Relaxed crystal structures

ZrMnAu2 (F-43m), relaxed in r2SCAN:
{"group": "F-43m", "cell": {"a": 6.557}, "sites": [["Zr", "4a", 0, 0, 0], ["Mn", "4c", 0.25, 0.25, 0.25], ["Au", "4b", 0.5, 0.5, 0.5], ["Au", "4d", 0.75, 0.75, 0.75]]}

ZrMnAu2 (Fm-3m), relaxed in r2SCAN:
{"group": "Fm-3m", "cell": {"a": 6.649}, "sites": [["Zr", "4a", 0, 0, 0], ["Mn", "4b", 0.5, 0.5, 0.5], ["Au", "8c", 0.25, 0.25, 0.25]]}

ZrMnAu2 (P4/nmm), relaxed in r2SCAN:
{"group": "P4/nmm", "origin": 2, "cell": {"a": 3.47, "c": 12.019}, "sites": [["Mn", "2c", 0.25, 0.25, 0.0588], ["Au", "2c", 0.25, 0.25, 0.8298], ["Zr", "2c", 0.25, 0.25, 0.3124], ["Au", "2c", 0.25, 0.25, 0.5634]]}

ZrMnAu2 (P4/mmm), relaxed in r2SCAN:
{"group": "P4/mmm", "cell": {"a": 3.219, "c": 6.988}, "sites": [["Zr", "1a", 0, 0, 0], ["Mn", "1b", 0, 0, 0.5], ["Au", "2h", 0.5, 0.5, 0.2755]]}

ZrMnAu2 (P63/mmc), relaxed in r2SCAN:
{"group": "P6_3/mmc", "cell": {"a": 4.513, "c": 8.565}, "sites": [["Mn", "2a", 0, 0, 0], ["Zr", "2c", "1/3", "2/3", 0.25], ["Au", "4f", "1/3", "2/3", 0.5855]]}

Zr2Au3 (Cmcm), no spin, relaxed in r2SCAN:
{"group": "Cmcm", "cell": {"a": 15.455, "b": 5.002, "c": 4.984}, "sites": [["Zr", "8g", 0.107, 0.7608, 0.25], ["Au", "8g", 0.2005, 0.2598, 0.25], ["Au", "4c", 0, 0.2778, 0.25]]}

ZrAu (P4/nmm), no spin, relaxed in r2SCAN:
{"group": "P4/nmm", "origin": 2, "cell": {"a": 3.54, "c": 6.357}, "sites": [["Au", "2c", 0.25, 0.25, 0.1274], ["Zr", "2c", 0.25, 0.25, 0.6512]]}

ZrMnAu2 (P4/nmm), relaxed in r2SCAN:
{"group": "P4/nmm", "origin": 2, "cell": {"a": 3.487, "c": 106.929}, "sites": [["Mn", "2c", 0.25, 0.25, 0.0065], ["Au", "2c", 0.25, 0.25, 0.9807], ["Mn", "2c", 0.25, 0.25, 0.032], ["Mn", "2c", 0.25, 0.25, 0.9549], ["Au", "2c", 0.25, 0.25, 0.0578], ["Mn", "2c", 0.25, 0.25, 0.9294], ["Mn", "2c", 0.25, 0.25, 0.0837], ["Au", "2c", 0.25, 0.25, 0.9036], ["Mn", "2c", 0.25, 0.25, 0.1091], ["Mn", "2c", 0.25, 0.25, 0.8778], ["Au", "2c", 0.25, 0.25, 0.1349], ["Mn", "2c", 0.25, 0.25, 0.8524], ["Mn", "2c", 0.25, 0.25, 0.1607], ["Au", "2c", 0.25, 0.25, 0.8266], ["Zr", "2c", 0.25, 0.25, 0.1891], ["Au", "2c", 0.25, 0.25, 0.797], ["Au", "2c", 0.25, 0.25, 0.217], ["Zr", "2c", 0.25, 0.25, 0.7689], ["Au", "2c", 0.25, 0.25, 0.2454], ["Au", "2c", 0.25, 0.25, 0.7409], ["Zr", "2c", 0.25, 0.25, 0.2734], ["Au", "2c", 0.25, 0.25, 0.7123], ["Au", "2c", 0.25, 0.25, 0.3014], ["Zr", "2c", 0.25, 0.25, 0.6843], ["Au", "2c", 0.25, 0.25, 0.3299], ["Au", "2c", 0.25, 0.25, 0.6564], ["Zr", "2c", 0.25, 0.25, 0.358], ["Au", "2c", 0.25, 0.25, 0.628], ["Au", "2c", 0.25, 0.25, 0.3865], ["Zr", "2c", 0.25, 0.25, 0.5997], ["Zr", "2c", 0.25, 0.25, 0.4184], ["Au", "2c", 0.25, 0.25, 0.5681], ["Au", "2c", 0.25, 0.25, 0.4471], ["Zr", "2c", 0.25, 0.25, 0.5393], ["Zr", "2c", 0.25, 0.25, 0.4789], ["Au", "2c", 0.25, 0.25, 0.5076]]}

ZrMnAu2 (P21/m), relaxed in r2SCAN:
{"group": "P2_1/m", "cell": {"a": 5.858, "b": 4.839, "c": 5.113, "beta": 91.58}, "sites": [["Zr", "2e", 0.711, 0.25, 0.8557], ["Au", "2e", 0.2012, 0.25, 0.8286], ["Mn", "2e", -0.0039, 0.25, 0.347], ["Au", "2e", 0.4887, 0.25, 0.3393]]}

ZrMnAu2 (C2/m), relaxed in r2SCAN:
{"group": "C2/m", "cell": {"a": 9.454, "b": 3.516, "c": 34.316, "beta": 93.98}, "sites": [["Zr", "4i", 0.0747, 0, 0.2534], ["Zr", "4i", 0.0957, 0, 0.8437], ["Zr", "4i", 0.2441, 0, 0.3522], ["Zr", "4i", 0.4144, 0, 0.4505], ["Mn", "4i", 0.0625, 0, 0.0384], ["Mn", "4i", 0.2294, 0, 0.9342], ["Mn", "4i", 0.35, 0, 0.0132], ["Mn", "4i", 0.4689, 0, 0.0922], ["Au", "4i", 0.0311, 0, 0.6152], ["Au", "4i", 0.1392, 0, 0.4835], ["Au", "4i", 0.1814, 0, 0.1189], ["Au", "4i", 0.2012, 0, 0.7136], ["Au", "4i", 0.31, 0, 0.5818], ["Au", "4i", 0.3497, 0, 0.2215], ["Au", "4i", 0.3723, 0, 0.8139], ["Au", "4i", 0.4802, 0, 0.6806]]}
